Relaxed structures: Cmc21 SrBi2Ta2O9(100) on Pm-3m SrTiO3(100)

1 cell of SrBi2Ta2O9(100) on 2 of SrTiO3(100), with [010] along [011]; the film is strained by +0.0% and −0.3% in the plane and +0.2% along its normal. The learned potential PET-MAD placed the film on the substrate, for up to three pairs of terminations. DFT then relaxed up to 6 Å on each side of the interface, with the rest of the substrate held and the rest of the film rigid, and the same atoms of each slab alone.

The strained slab of Cmc21 SrBi2Ta2O9(100) alone (8 Bi, 36 O, 4 Sr and 8 Ta atoms), relaxed in r2SCAN+rVV10:
56
Lattice="3.902 3.902 0 -3.902 3.902 0 0 0 38.4" pbc="T T F"
O -0.309 3.438 6.718
O -1.789 5.861 6.715
Bi 1.406 3.549 7.797
Bi -1.897 4.15 7.801
O 0.451 2.087 9.123
O -0.434 5.112 9.122
O 1.939 5.496 10.844
Ta -0.006 1.706 10.918
Ta -0.049 5.564 10.916
O 0.063 7.521 10.857
O -0.062 3.612 11.378
O -1.954 5.621 11.385
O -0.155 1.491 12.997
Sr -2.011 3.661 12.998
Sr 1.9 3.672 12.998
O 0.18 5.696 12.997
O -0.127 3.605 14.721
O -1.949 5.674 14.707
Ta -0.017 1.695 15.104
O 1.946 5.381 15.108
Ta -0.032 5.583 15.101
O 0.163 7.513 15.089
O 0.283 1.866 16.951
O -0.226 5.299 16.953
Bi -2.051 3.994 17.944
Bi 1.62 3.764 17.964
O 1.855 1.858 19.232
O -0.169 3.728 19.231
O 3.805 3.81 19.169
O 1.781 5.678 19.173
Bi -0.331 1.809 20.44
Bi -0.105 5.947 20.46
O -2.179 3.35 21.449
O 2.238 3.815 21.45
O -0.004 3.431 23.291
Ta -1.983 3.633 23.3
Ta 1.934 3.646 23.298
O -1.787 5.562 23.313
O 1.825 5.557 23.68
O 0.002 7.625 23.694
Sr -0.051 1.721 25.405
O 1.796 3.442 25.404
O -1.771 3.745 25.404
Sr -0.06 5.612 25.405
O 1.884 5.561 27.026
O -0.003 7.574 27.019
O -0.009 3.531 27.55
Ta -1.998 3.614 27.484
Ta 1.946 3.657 27.482
O -1.878 5.567 27.535
O -2.382 3.178 29.284
O 2.387 4.038 29.282
Bi -0.552 1.593 30.595
Bi 0.064 6.111 30.592
O -3.73 3.92 31.693
O 1.636 5.382 31.689

The interface (8 Bi, 66 O, 14 Sr, 8 Ta and 10 Ti atoms), relaxed in r2SCAN+rVV10:
106
Lattice="3.902 3.902 0 -3.902 3.902 0 0 0 57.6" pbc="T T F"
O 0.046 1.98 6.801
O -1.913 3.937 6.795
O 1.989 3.937 6.795
O 0.046 5.881 6.801
Ti 1.89 1.905 6.889
Ti 1.89 5.806 6.889
Sr -0.035 3.886 8.629
Sr 3.867 3.886 8.629
O -1.932 1.957 8.729
O -1.932 5.859 8.729
Ti 1.908 1.948 10.697
O 0.022 1.952 10.68
O -1.923 3.902 10.68
O 1.979 3.902 10.68
Ti 1.908 5.85 10.697
O 0.022 5.854 10.68
Sr 0 0 12.619
O -1.951 1.951 12.619
O 1.951 1.951 12.619
Sr 0 3.902 12.619
Ti -1.951 1.951 14.57
O 0 1.951 14.57
Ti 1.951 1.951 14.57
O -1.951 3.902 14.57
O 1.951 3.902 14.57
O 0 5.853 14.57
Sr 0 0 16.521
O -1.951 1.951 16.521
O 1.951 1.951 16.521
Sr 0 3.902 16.521
Ti -1.951 1.951 18.472
O 0 1.951 18.472
Ti 1.951 1.951 18.472
O -1.951 3.902 18.472
O 1.951 3.902 18.472
O 0 5.853 18.472
Sr 0.017 0.018 20.393
O -1.902 2.005 20.4
Sr -0.004 3.897 20.388
O -2.012 5.788 20.433
O 1.928 3.888 22.23
O -0.017 5.892 22.239
Ti -1.896 5.893 22.321
O 0.023 1.933 22.492
O -1.915 3.93 22.496
Ti 1.952 5.837 22.455
Sr 0.008 3.862 24.171
Sr -3.818 3.957 24.21
O 1.727 5.643 24.246
O 2.217 2.263 24.489
O -1.842 3.9 25.908
O -0.027 1.933 25.97
Bi 1.918 1.931 26.62
Bi -1.547 2.429 27.33
O -0.075 3.706 28.209
O -3.181 4.298 28.236
O 2.267 3.935 30
Ta -3.575 4.063 30.033
O 0.423 5.969 30.042
Ta 0.296 4.036 30.069
O 0.245 2.074 30.458
O -1.62 4.086 30.503
Sr -1.682 2.117 32.144
O -3.728 3.85 32.142
O 0.51 4.152 32.143
Sr -1.673 6.03 32.144
O 0.203 2.062 33.866
O -1.62 4.13 33.853
Ta 0.297 4.04 34.247
Ta -3.589 4.053 34.25
O 0.492 5.969 34.235
O 2.276 3.837 34.254
O 0.103 3.755 36.099
O -3.29 4.224 36.097
Bi 1.95 2.22 37.109
Bi -1.722 2.45 37.09
O 2.11 4.134 38.318
O 0.232 6.169 38.315
O 0.161 2.184 38.376
O -1.718 4.216 38.378
Bi -0.002 0.265 39.585
Bi 0.224 4.404 39.606
O 2.052 5.709 40.594
O -1.335 6.173 40.596
O 0.325 1.887 42.437
Ta -1.654 2.089 42.446
Ta -1.639 6.004 42.444
O -1.458 4.019 42.459
O 2.154 4.013 42.825
O 0.331 6.081 42.84
O -1.441 2.201 44.55
O -1.777 5.801 44.549
Sr -3.624 4.079 44.551
Sr 0.269 4.068 44.55
O 2.214 4.017 46.171
O 0.327 6.03 46.164
Ta -1.669 2.071 46.63
Ta -1.627 6.016 46.628
O 0.32 1.987 46.695
O -1.549 4.024 46.681
O 1.849 5.537 48.43
O -1.186 6.396 48.427
Bi 3.68 3.951 49.741
Bi 0.393 4.567 49.738
O 1.965 3.838 50.835
O 0.501 6.278 50.839
